Relaxed crystal structures

Ba4TiSn3Si12O36 (P312), relaxed in r2SCAN:
{"group": "P312", "cell": {"a": 6.728, "c": 19.732}, "sites": [["Ba", "1a", 0, 0, 0], ["Ba", "1b", 0, 0, 0.5], ["Ba", "2g", 0, 0, 0.2483], ["Ti", "1c", "1/3", "2/3", 0], ["Sn", "1d", "1/3", "2/3", 0.5], ["Sn", "2h", "1/3", "2/3", 0.2488], ["Si", "6l", 0.4491, 0.0478, 0.1224], ["Si", "6l", 0.4469, 0.0498, 0.6257], ["O", "6l", 0.0848, 0.4112, 0.1914], ["O", "6l", 0.0874, 0.4095, 0.5575], ["O", "6l", 0.088, 0.4088, 0.6937], ["O", "6l", 0.0986, 0.4217, 0.0558], ["O", "6l", 0.4167, 0.1389, 0.3742], ["O", "6l", 0.4156, 0.1412, 0.8788]]}
